Relaxed structures: MnRu on amorphous SiO2

The learned potential PET-MAD made the oxide and the electrode by melting and quenching. DFT then relaxed the atoms toward forces of 0.1 eV/Å.

A periodic stack of oxide and electrode (Mn48O68Ru47Si34), relaxed in r2SCAN:
197
Lattice="10.5 0 0 0 10.5 0 0 0 26.1189" pbc="T T T"
Si 1.978 7.217 0.135
O 1.526 5.655 0.206
O 6.191 7.723 0.311
O 8.047 3.173 0.382
O 8.597 8.903 0.432
Si 4.759 8.488 0.55
Si 2.532 2.436 0.831
O 6.168 1.427 1.096
Si 7.556 7.919 1.174
O 1.443 8.136 1.354
O 8.351 6.526 1.544
Si 7.55 2.141 1.583
O 1.753 1.301 1.663
O 3.187 3.498 1.863
O 8.633 0.981 1.985
O 4.521 8.71 2.13
O 7.068 8.456 2.621
O 10.181 9.346 2.812
Si 1.203 8.721 2.862
O 7.183 2.935 2.955
Si 8.541 6.155 3.101
Si 9.385 0.223 3.247
Si 1.622 1.048 3.264
Si 5.601 8.673 3.332
O 2.087 9.987 3.415
Si 3.29 3.502 3.483
O 9.567 4.931 3.597
O 0.085 1.209 3.741
O 1.688 7.466 3.792
O 2.635 4.91 3.938
O 7.134 5.878 3.861
O 2.507 2.174 4.024
O 4.812 3.389 3.967
O 9.342 7.209 4.118
O 5.759 10.026 4.149
Si 6.312 2.928 4.338
O 5.088 7.571 4.358
O 8.357 10.45 4.457
Si 2.181 6.239 4.721
Si 9.853 5.876 4.95
Si 6.894 0.071 5.183
O 6.434 1.603 5.208
O 6.892 3.902 5.48
Si 7.136 5.469 5.454
O 0.819 5.851 5.58
O 3.33 6.6 5.798
Si 4.865 7.357 5.985
O 8.682 5.617 6.071
O 6.019 6.219 6.288
O 6.846 9.895 6.639
Ru 5.117 8.999 7.703
Ru 2.772 10.199 7.72
Ru 3.007 7.443 7.858
Ru 0.556 6.626 8.146
Ru 2.555 4.869 8.333
Ru 7.479 2.793 8.362
Ru 8.899 5.03 8.405
Ru 9.453 9.211 8.384
Ru 2.43 2.364 8.532
Mn 0.066 2.785 8.485
Mn 0.512 0.589 8.676
Ru 6.967 0.013 8.757
Ru 4.648 0.868 8.932
Mn 1.284 8.771 8.916
Mn 8.951 1.135 9.268
Ru 4.911 3.598 9.44
Ru 4.547 6.155 9.591
Ru 7.717 7.025 9.58
Mn 3.578 8.859 9.696
Mn 2.367 0.304 9.916
Mn 7.047 4.659 9.918
Ru 0.473 4.772 9.918
Mn 5.922 8.377 9.871
Mn 2.217 6.703 9.982
Mn 8.947 3.43 10.222
Ru 10.112 7.693 10.232
Ru 6.593 2.038 10.612
Mn 1.006 2.346 10.552
Mn 2.876 4.341 10.561
Ru 8.383 9.586 10.685
Ru 3.587 1.964 11.006
Mn 5.478 10.359 11.094
Ru 0.368 10.101 11.198
Ru 8.924 5.701 11.411
Ru 9.107 1.454 11.573
Ru 6.258 6.128 11.711
Mn 4.546 8.117 11.768
Ru 1.756 8.001 11.898
Ru 5.09 3.699 12.142
Mn 1.114 5.64 12.106
Ru 3.7 5.95 12.185
Ru 3.122 10.136 12.173
Mn 10.314 3.604 12.271
Ru 7.641 3.799 12.427
Ru 6.864 8.55 12.44
Ru 2.292 3.408 12.692
Ru 9.67 7.877 12.717
Ru 7.033 0.671 12.784
Mn 0.738 1.483 12.851
Mn 4.713 1.483 13.122
Mn 10.023 5.578 13.674
Mn 7.851 6.258 13.656
Mn 1.21 9.69 13.734
Mn 5.278 7.234 13.927
Ru 9.15 9.981 13.883
Mn 2.637 1.091 14.037
Mn 5.503 5.074 14.047
Mn 3.126 8.105 13.992
Mn 5.096 9.752 13.953
Ru 9.025 2.077 14.085
Mn 0.962 7.311 14.242
Ru 2.534 5.496 14.328
Ru 6.362 2.768 14.445
Mn 3.913 3.316 14.584
Ru 0.711 3.406 14.681
Ru 7.17 8.653 14.941
Mn 0.356 0.89 15.142
Ru 8.609 4.289 15.109
Mn 7.167 0.515 15.176
Mn 9.283 7.395 15.375
Mn 4.585 1.218 15.562
Ru 2.931 9.831 15.813
Mn 0.271 5.673 15.869
Ru 6.707 6.32 15.898
Mn 4.692 7.886 15.902
Mn 0.637 9.008 15.906
Mn 4.398 5.476 15.988
Mn 2.433 1.855 16.253
Ru 2.353 7.09 16.321
Mn 9.126 9.791 16.343
Mn 8.932 1.616 16.601
Mn 6.556 4.109 16.563
Mn 2.327 4.441 16.57
Ru 5.707 9.852 16.666
Mn 6.545 1.827 16.938
Mn 0.196 2.984 16.925
Ru 4.377 3.215 16.993
Mn 0.749 0.652 17.149
Ru 8.78 5.742 17.291
Mn 10.433 7.502 17.364
Ru 7.87 8.148 17.358
Mn 8.449 3.418 17.611
Mn 7.611 0.292 17.935
Mn 2.097 2.743 18.143
Ru 0.753 5.061 18.061
O 3.082 9.523 19.795
O 2.983 1.913 19.997
O 4.38 4.341 20.035
O 7.593 0.153 20.057
O 4.709 7.104 20.147
O 9.69 8.82 20.336
Si 4.241 8.623 20.547
Si 2.662 0.395 20.604
O 5.492 2.017 20.58
O 5.368 9.804 20.645
Si 4.132 2.892 20.736
O 1.062 0.305 20.769
Si 6.237 0.642 20.915
Si 4.641 5.674 20.969
Si 8.344 9.498 21.003
Si 0.114 9.682 21.419
O 7.272 8.513 21.716
O 5.953 5.259 21.906
O 3.363 5.712 21.992
O 3.43 0.417 22.063
O 3.672 8.373 22.056
O 9.272 10.341 22.092
O 3.602 3.166 22.255
O 6.875 0.867 22.395
O 0.888 8.786 22.5
Si 3.822 9.645 23.041
Si 3.315 4.537 23.123
Si 6.638 8.428 23.241
O 5.402 9.508 23.489
Si 6.009 5.441 23.561
O 5.953 7.048 23.644
Si 7.225 1.394 23.893
O 8.168 2.706 23.856
O 1.906 4.561 23.91
O 4.611 4.78 24.104
O 7.999 8.538 24.099
Si 1.171 9.003 24.083
O 2.659 9.694 24.183
O 7.268 4.947 24.481
O 5.795 1.618 24.621
O 1.283 7.603 24.841
O 10.394 9.755 24.75
O 8.036 0.424 24.903
Si 8.369 3.836 25.019
O 9.898 4.448 25.024
Si 8.814 9.534 25.075
Si 1.023 4.481 25.293
Si 5.152 1.068 26.01
O 1.427 3.089 25.983
O 4.867 9.97 26.024
O 3.729 1.807 26.084
O 3.577 7.529 26.108

A periodic stack of oxide and electrode (Mn48O68Ru47Si34), relaxed in r2SCAN:
197
Lattice="10.5 0 0 0 10.5 0 0 0 27.0459" pbc="T T T"
O 1.576 5.795 0.119
O 3.918 10.416 0.139
O 2.927 3.548 0.626
O 5.581 8.49 0.937
Si 6.979 7.723 1.139
O 10.326 7.489 1.202
Si 4.534 9.623 1.383
Si 0.768 6.205 1.468
O 8.123 8.786 1.536
O 1.927 1.306 1.881
O 10.399 4.882 1.864
Si 2.732 2.737 2.039
O 3.281 8.809 2.011
O 10.329 10.059 1.997
Si 9.61 8.615 2.137
O 5.308 0.201 2.298
O 6.83 6.613 2.329
Si 0.568 0.831 2.669
O 10.169 2.211 2.715
O 1.778 6.687 2.651
O 4.138 2.465 2.755
O 1.827 3.635 3.043
Si 0.205 3.737 2.984
O 4.321 6.534 3.036
Si 3.073 7.567 3.031
Si 4.956 1.256 3.468
Si 5.802 6.931 3.563
O 9.55 8.038 3.658
O 5.884 8.509 3.994
O 6.249 1.944 4.143
O 0.938 0.272 4.156
O 10.117 4.306 4.342
O 4.016 0.421 4.515
O 2.965 8.307 4.471
O 6.114 6.457 5.108
O 7.607 4.111 5.201
Si 9.254 7.928 5.255
Si 3.589 9.57 5.284
Si 7.036 2.563 5.43
Si 9.105 4.686 5.524
O 8.419 1.714 5.64
O 9.29 6.326 5.731
Si 6.241 8.065 5.652
O 7.822 8.529 5.68
Si 0.791 10.318 5.702
O 10.356 8.972 5.928
O 4.878 9.041 6.168
O 2.306 9.932 6.258
O 0.26 1.11 6.511
O 6.048 2.428 6.702
O 9.659 3.737 6.778
Si 9.422 2.009 6.923
Ru 5.493 8.327 8.081
Ru 2.753 8.436 8.301
Mn 6.37 1.922 8.401
Ru 9.543 9.48 8.624
Ru 6.66 5.952 8.794
Ru 10.028 6.521 8.813
Ru 8.559 1.555 9.037
Ru 1.772 4.46 8.976
Ru 4.577 4.053 9.11
Ru 9.393 4.135 9.059
Mn 4.343 6.595 9.123
Ru 3.083 1.981 9.28
Mn 8.069 7.973 9.299
Ru 0.549 1.997 9.417
Ru 4.312 10.308 9.384
Ru 6.856 10.085 9.506
Mn 1.738 6.926 9.583
Mn 7.119 3.6 9.681
Ru 1.572 10.146 9.751
Mn 5.353 1.852 10.336
Mn 3.152 5.503 10.685
Ru 8.289 5.851 10.732
Ru 6.021 7.611 10.697
Ru 10.293 8.129 10.687
Ru 3.503 8.296 10.813
Ru 9.644 0.112 10.899
Mn 5.65 5.246 10.977
Ru 1.861 3.17 11.128
Ru 0.239 5.169 11.088
Mn 9.437 2.827 11.183
Mn 4.194 3.422 11.379
Ru 7.448 1.335 11.462
Ru 5.487 10.037 11.668
Ru 3.195 0.674 11.763
Mn 7.059 3.702 11.939
Ru 7.942 8.833 11.899
Mn 1.413 9.499 11.966
Mn 0.668 1.393 12.21
Ru 1.721 7.071 12.199
Mn 4.498 6.651 12.477
Ru 9.635 7.031 12.846
Mn 8.927 4.65 12.934
Mn 2.34 4.776 12.866
Mn 7.041 6.381 12.897
Ru 5.397 1.977 12.956
Mn 0.384 3.508 13.166
Mn 4.773 4.475 13.32
Mn 3.461 8.767 13.316
Mn 2.876 2.495 13.356
Mn 5.807 8.418 13.393
Mn 7.133 0.047 13.506
Ru 9.882 9.94 13.498
Ru 8.596 2.157 13.641
Mn 1.853 0.163 13.838
Mn 4.5 0.089 14.29
Mn 0.62 5.822 14.3
Mn 1.284 8.277 14.261
Ru 6.849 3.883 14.519
Ru 3.188 6.313 14.464
Ru 8.043 8.367 14.514
Mn 0.286 1.686 14.679
Ru 5.84 6.322 14.913
Mn 6.593 1.519 15.218
Ru 1.995 3.914 15.169
Mn 9.956 3.945 15.248
Ru 8.514 5.842 15.229
Ru 4.428 2.621 15.275
Mn 8.725 0.46 15.494
Mn 10.218 7.7 15.625
Mn 2.354 1.474 15.728
Mn 2.563 9.56 15.697
Ru 4.574 8.336 15.767
Mn 6.534 9.687 15.751
Mn 0.28 10.003 15.91
Mn 4.369 4.781 16.049
Ru 8.451 2.713 16.519
Mn 4.464 0.341 16.574
Mn 0.418 5.604 16.595
Ru 2.341 7.103 16.723
Mn 7.066 7.398 16.724
Mn 6.709 4.967 16.793
Mn 8.744 8.997 16.96
Ru 0.692 2.763 17.097
Mn 6.069 2.85 17.141
Mn 7.192 0.578 17.337
Mn 9.016 6.76 17.408
Mn 3.455 2.415 17.55
Ru 2.601 4.695 17.537
Ru 4.85 6.567 17.632
Mn 0.602 8.622 17.557
Ru 1.882 0.305 17.705
Ru 9.637 0.679 17.691
Mn 3.327 8.975 17.848
Ru 5.715 9.143 17.944
Ru 5.178 1.338 18.646
O 0.283 2.967 19.645
O 8.536 4.229 20.531
O 6.048 5.612 20.685
O 4.968 0.839 20.832
Si 10.114 3.997 20.786
Si 0.836 1.956 20.884
O 2.439 2.083 20.937
O 0.217 8.144 20.905
O 0.409 0.399 20.953
O 0.277 5.454 21.119
Si 7.575 5.327 21.259
O 4.69 3.438 21.364
O 8.482 6.657 21.417
Si 3.941 2.042 21.455
Si 10.097 6.831 21.659
Si 0.34 9.518 21.804
O 0.061 2.931 21.967
Si 5.411 4.747 21.964
Si 5.001 0.097 22.342
O 4.264 9.16 22.366
O 6.929 4.584 22.603
O 1.662 9.363 22.743
O 9.462 9.489 22.697
O 4.005 1.299 22.914
O 4.37 5.36 23
O 6.402 0.092 23.134
O 10.271 7.131 23.274
Si 3.039 8.865 23.431
O 2.997 7.317 23.891
Si 9.362 8.357 23.898
O 0.226 1.278 24.237
O 7.939 7.647 24.201
Si 4.034 6.156 24.371
O 3.422 9.705 24.74
Si 6.594 0.199 24.769
O 5.425 6.823 24.882
O 8.092 0.76 25.083
Si 9.69 0.429 25.243
O 9.836 9.285 25.168
O 5.318 1.051 25.32
Si 6.742 7.662 25.309
O 3.365 5.125 25.44
O 6.392 9.239 25.425
Si 1.058 1.926 25.538
O 2.611 1.493 25.593
Si 3.83 0.445 25.69
O 1.163 3.542 25.735
O 10.47 1.129 26.538
Si 2.276 4.493 26.499
O 7.287 7.082 26.72

A periodic stack of oxide and electrode (Mn48O68Ru47Si34), relaxed in r2SCAN:
197
Lattice="10.5 0 0 0 10.5 0 0 0 27.3126" pbc="T T T"
Si 2.808 4.696 0.144
Si 1.625 8.951 0.351
O 0.492 1.432 0.468
Si 0.243 6.178 0.543
O 1.246 4.894 0.581
O 1.104 7.504 0.786
O 3.637 3.877 1.3
O 6.106 7.561 1.318
Si 3.72 2.244 1.478
O 9.613 6.192 1.686
O 1.644 9.9 1.657
Si 1.091 0.91 1.897
O 4.982 1.546 2.192
O 2.366 1.826 2.277
O 6.76 9.974 2.383
Si 6.573 8.357 2.649
O 10.441 0.94 3.043
Si 6.042 0.752 3.11
Si 9.24 6.634 3.186
O 8.007 7.715 3.178
O 7.037 1.926 3.642
O 5.283 8.205 3.644
O 8.765 5.246 3.87
O 0.128 7.039 4
O 5.372 0.099 4.446
O 4.349 3.522 4.389
O 10.343 3.067 4.516
O 2.1 5.109 4.521
O 2.949 9.707 4.54
Si 10.223 1.435 4.581
Si 4.522 9.217 4.681
Si 9.427 4.305 4.987
Si 1.082 6.274 5.106
Si 7.444 2.162 5.2
Si 3.56 4.75 5.157
O 8.758 1.162 5.294
O 0.893 0.738 5.431
O 8.071 3.636 5.633
O 4.284 6.112 5.552
Si 2.365 0.152 5.758
Si 4.458 2.572 5.771
O 3.443 1.359 5.859
O 10.411 5.307 5.877
O 6.026 2.183 6.033
O 1.993 7.23 6.011
O 4.494 8.54 6.148
O 3.647 3.814 6.577
Si 3.616 7.191 6.682
O 2.297 9.928 7.207
Ru 7.877 4.401 7.825
Ru 10.389 4.895 8.085
Mn 3.086 4.286 8.473
Mn 3.59 9.458 8.66
Mn 1.177 9.943 8.775
Ru 7.527 0.885 8.928
Ru 5.557 5.152 8.968
Mn 9.029 6.539 9.021
Ru 3.74 6.968 9.014
Ru 8.637 9.032 9.134
Mn 9.37 2.976 9.182
Mn 10.012 0.896 9.328
Ru 6.477 7.617 9.295
Ru 2.001 1.68 9.372
Mn 6.955 2.98 9.376
Ru 4.582 2.241 9.462
Mn 5.55 10.159 9.465
Mn 1.342 3.922 9.576
Ru 1.207 6.523 9.669
Mn 7.586 5.237 10.101
Mn 10.422 8.508 10.242
Mn 2.353 8.655 10.311
Mn 3.607 4.724 10.429
Mn 9.869 5.029 10.644
Mn 4.731 8.524 10.793
Ru 3.634 0.399 10.959
Mn 8.771 0.675 11.159
Mn 8.239 3.052 11.228
Mn 8.462 7.105 11.208
Ru 7.131 9.236 11.194
Ru 6.316 1.209 11.309
Ru 0.227 2.499 11.306
Ru 5.705 6.297 11.332
Ru 0.953 10.442 11.272
Mn 2.959 2.72 11.386
Ru 5.6 3.708 11.407
Mn 1.532 4.781 11.707
Ru 3.004 6.647 11.762
Ru 0.417 7.065 12.148
Mn 7.791 4.955 12.38
Mn 2.862 9.045 12.515
Ru 9.459 9.113 12.59
Mn 4.518 1.919 12.878
Mn 10.097 4.731 12.934
Ru 5.204 9.894 12.906
Mn 2.344 1.123 13.065
Mn 6.984 7.892 13.108
Mn 10.175 0.911 13.156
Ru 3.627 4.371 13.186
Mn 9.189 2.821 13.371
Ru 4.678 7.357 13.433
Ru 6.829 2.751 13.54
Mn 1.398 3.168 13.512
Ru 7.695 0.17 13.634
Mn 5.981 5.233 13.623
Mn 8.881 6.613 13.626
Mn 1.157 9.725 13.794
Ru 1.57 5.672 14.124
Mn 2.382 7.858 14.512
Mn 0.076 7.817 14.636
Mn 3.364 2.047 14.942
Mn 8.144 4.424 14.934
Ru 3.473 10.104 14.927
Mn 8.174 8.397 15.002
Ru 5.649 0.961 15.051
Mn 5.062 3.594 15.127
Mn 9.673 10.121 15.088
Ru 0.911 1.456 15.218
Mn 6.686 6.363 15.343
Ru 5.745 8.791 15.299
Mn 8.825 1.854 15.354
Ru 10.439 4.028 15.435
Ru 4.036 6.005 15.418
Ru 2.55 3.971 15.822
Ru 9.106 6.352 16.111
Mn 6.919 2.844 16.164
Mn 1.356 9.548 16.182
Mn 1.142 6.937 16.446
Ru 7.559 10.398 16.551
Ru 3.342 8.219 16.701
Ru 9.822 8.638 17.002
Ru 2.593 0.869 17.135
Mn 5.042 4.55 17.131
Mn 7.44 8.052 17.1
Ru 10.066 0.724 17.232
Ru 4.959 10.218 17.209
Mn 4.944 2.075 17.255
Ru 7.4 4.898 17.323
Mn 8.989 3.149 17.357
Ru 5.463 6.959 17.355
Ru 0.948 2.837 17.459
Ru 0.291 5.21 17.711
Ru 2.922 5.847 17.694
Ru 7.327 1.657 18.113
Ru 3.373 3.277 18.262
O 7.761 0.859 20.207
O 10.184 1.747 20.668
O 10.228 9.579 20.676
Si 9.296 0.41 20.86
O 0.318 6.848 20.966
O 0.893 4.152 21.278
O 5.882 9.962 21.464
Si 7.015 0.602 21.689
Si 0.017 8.298 21.681
Si 0.178 2.774 21.803
Si 0.878 5.65 21.939
O 8.505 0.221 22.296
O 2.351 6.136 22.444
O 9.124 8.103 22.456
O 3.997 8.245 22.477
O 1.319 8.52 22.677
O 6.388 1.646 22.776
O 1.147 1.887 22.771
O 9.422 3.239 22.756
Si 5.276 9.174 22.769
Si 2.632 7.607 23.098
O 10.401 5.583 23.252
O 6.566 8.363 23.307
Si 8.135 8.24 23.7
O 4.838 10.326 23.839
Si 9.853 4.235 23.98
Si 5.721 1.153 24.198
Si 1.054 2.019 24.386
O 8.217 6.888 24.531
O 0.643 3.56 24.703
O 2.862 7.436 24.705
O 8.599 9.443 24.668
O 4.869 2.336 24.875
O 2.44 1.545 25.022
O 10.421 1.131 25.1
O 8.674 4.471 25.059
O 6.782 0.704 25.322
Si 3.568 2.347 25.833
Si 8.532 5.936 25.758
Si 7.799 10.105 25.903
O 5.194 7.501 26.028
O 3.043 3.847 26.095
Si 3.594 7.452 26.159
O 9.967 6.242 26.442
Si 10.353 0.525 26.591
O 0.613 9.597 26.583
O 7.179 8.895 26.747
O 7.334 6.16 26.819
O 8.792 0.352 26.922
O 3.078 8.753 26.983
O 3.345 6.161 27.097
Si 6.443 7.506 27.054
O 3.778 1.639 27.273

A periodic stack of oxide and electrode (Mn48O68Ru47Si34), relaxed in r2SCAN:
197
Lattice="10.5 0 0 0 10.5 0 0 0 26.203" pbc="T T T"
O 3.535 8.562 0.021
Si 7.685 3.983 0.188
O 6.368 4.921 0.214
O 0.396 2.789 0.642
Si 4.836 5.273 0.639
O 9.021 4.699 0.749
O 2.971 2.067 0.936
O 8.25 8.598 1.092
O 7.505 2.708 1.171
Si 10.354 4.085 1.442
O 0.986 5.234 1.409
O 4.68 6.676 1.427
Si 3.637 7.912 1.524
O 4.371 4.132 1.675
Si 3.997 2.614 2.045
O 5.334 1.702 2.053
O 2.197 7.42 2.074
Si 9.143 8.518 2.446
O 10.143 9.79 2.435
Si 6.784 2.224 2.528
Si 1.001 6.438 2.502
O 10.069 7.197 2.464
O 4.137 9.047 2.546
O 10.106 3.728 3.012
O 1.259 1.14 3.267
O 7.671 1.085 3.275
O 3.402 2.58 3.537
O 6.583 3.413 3.661
Si 0.353 10.394 3.739
O 8.203 8.681 3.755
O 1.146 5.674 3.939
O 5.789 7.82 4.095
Si 4.665 8.99 4.079
Si 2.181 1.926 4.36
Si 0.346 4.303 4.364
O 5.223 10.477 4.447
O 1.178 9.298 4.568
Si 7.276 7.755 4.737
O 9.761 0.441 4.813
Si 8.28 0.97 4.781
O 8.075 6.36 4.75
O 1.342 3.174 4.971
O 3.532 8.714 5.184
Si 6.804 3.245 5.262
O 2.631 0.804 5.442
O 8.227 2.458 5.46
O 9.748 4.604 5.482
Si 2.294 9.652 5.758
O 7.304 0.227 5.854
Si 5.697 0.575 5.871
O 5.63 2.25 5.875
O 7.036 4.587 6.127
Si 8.53 5.499 6.086
O 7.042 8.164 6.275
O 4.946 10.445 7.134
Mn 7.543 7.818 7.919
Ru 8.015 1.833 8.016
Ru 1.712 9.342 8.093
Mn 10.118 8.315 8.2
Ru 9.221 6.209 8.252
Ru 1.539 6.568 8.267
Ru 6.78 5.022 8.415
Ru 5.499 2.844 8.466
Ru 4.128 5.321 8.608
Ru 3.529 0.602 8.678
Mn 5.345 9.362 8.658
Ru 8.095 9.753 8.911
Ru 9.705 3.583 9.048
Mn 1.513 4.285 8.958
Ru 3.582 7.833 9.177
Ru 0.964 1.661 9.295
Mn 5.97 7.098 9.32
Ru 3.235 2.868 9.451
Mn 10.374 10.002 9.76
Ru 6.446 0.893 9.905
Mn 7.316 3.19 9.976
Mn 1.049 8.022 10.088
Mn 8.915 1.575 10.162
Ru 0.189 5.631 10.394
Ru 8.122 5.482 10.475
Mn 2.05 10.038 10.467
Ru 9.126 7.917 10.592
Mn 4.345 9.972 10.575
Mn 5.425 5.097 10.703
Ru 2.922 5.359 10.758
Ru 6.557 8.966 10.906
Ru 5.213 2.776 11.193
Ru 1.435 3.342 11.396
Mn 8.692 10.238 11.407
Ru 4.46 7.412 11.53
Mn 0.392 1.108 11.576
Ru 9.365 3.484 11.635
Mn 6.883 6.77 11.829
Ru 2.986 1.367 11.903
Mn 1.936 7.202 11.867
Mn 7.314 1.803 12.003
Mn 5.321 0.372 12.338
Mn 0.242 9.137 12.264
Mn 3.69 4.086 12.545
Mn 7.078 4.115 12.539
Ru 9.803 6.554 12.636
Ru 2.964 9.307 12.641
Mn 5.334 5.628 13.101
Mn 8.549 8.534 13.194
Mn 9.461 0.575 13.295
Mn 7.155 10.251 13.315
Ru 1.436 5.152 13.361
Mn 0.179 2.698 13.496
Mn 5.663 8.437 13.451
Mn 1.264 0.641 13.782
Ru 5.415 2.601 13.807
Mn 7.559 6.338 13.854
Mn 2.469 2.787 13.968
Mn 1.183 7.663 13.972
Ru 3.503 7.147 14.094
Ru 8.075 2.28 14.237
Ru 9.238 4.635 14.243
Ru 3.705 0.56 14.274
Mn 3.883 4.612 14.814
Ru 10.3 9.464 14.859
Mn 5.869 0.256 15
Mn 6.676 4.321 14.964
Mn 9.588 7.123 15.116
Mn 5.639 6.336 15.279
Mn 7.274 8.343 15.276
Mn 2.325 9.345 15.311
Mn 8.179 0.036 15.485
Mn 1.564 5.928 15.531
Mn 10.11 1.466 15.619
Mn 0.644 3.666 15.588
Mn 4.761 8.731 15.608
Mn 4.242 2.59 15.971
Ru 1.972 1.597 16.095
Ru 6.535 2.09 16.398
Ru 7.823 6.151 16.429
Ru 8.704 3.421 16.483
Ru 3.723 6.581 16.707
Mn 0.79 7.77 16.682
Mn 5.29 4.46 16.809
Ru 4.02 0.162 16.906
Ru 2.591 4.111 16.893
Ru 10.25 5.428 17
Ru 8.986 8.703 16.99
Mn 5.925 7.508 17.175
Ru 6.516 9.85 17.155
Ru 0.758 10.11 17.179
Mn 2.865 8.604 17.37
Ru 8.773 0.903 17.498
Ru 0.297 2.604 17.709
Ru 1.761 6.289 18.203
O 5.217 4.043 18.969
O 2.848 2.25 19.934
Si 3.934 3.525 19.986
O 7.711 3.036 20.053
O 0.023 3.145 20.096
Si 6.351 3.931 20.26
O 2.623 4.538 20.339
Si 1.627 3.196 20.588
Si 9.096 2.57 20.82
O 6.766 5.391 20.818
O 9.345 0.967 20.916
O 8.81 7.035 21.031
O 0.276 9.173 21.115
O 5.104 3.302 21.152
Si 9.812 8.029 21.826
Si 7.591 6.32 21.862
Si 9.953 10.374 21.945
O 1.444 2.846 22.152
O 8.827 3.018 22.336
O 8.903 9.242 22.521
O 6.705 7.483 22.561
O 0.101 7.097 22.887
O 8.201 5.424 23.06
O 0.179 0.532 23.248
O 2.453 4.893 23.294
Si 1.432 3.67 23.543
Si 8.865 4.047 23.582
O 5 9.253 23.839
O 10.437 4.183 23.914
O 3.283 7.276 23.867
Si 6.332 8.259 23.933
Si 2.768 5.891 24.512
Si 0.396 7.417 24.46
O 1.089 8.881 24.473
Si 0.43 10.329 24.724
O 2.047 2.89 24.792
Si 4.217 8.186 24.813
O 7.448 9.03 24.754
O 8.014 3.531 24.854
O 5.588 7.265 25.009
O 1.333 6.312 25.153
O 9.512 7.502 25.283
O 9.556 10.151 25.547
O 3.783 5.263 25.591
O 1.418 0.625 25.679
Si 8.672 8.815 25.754
Si 1.703 2.12 26.171
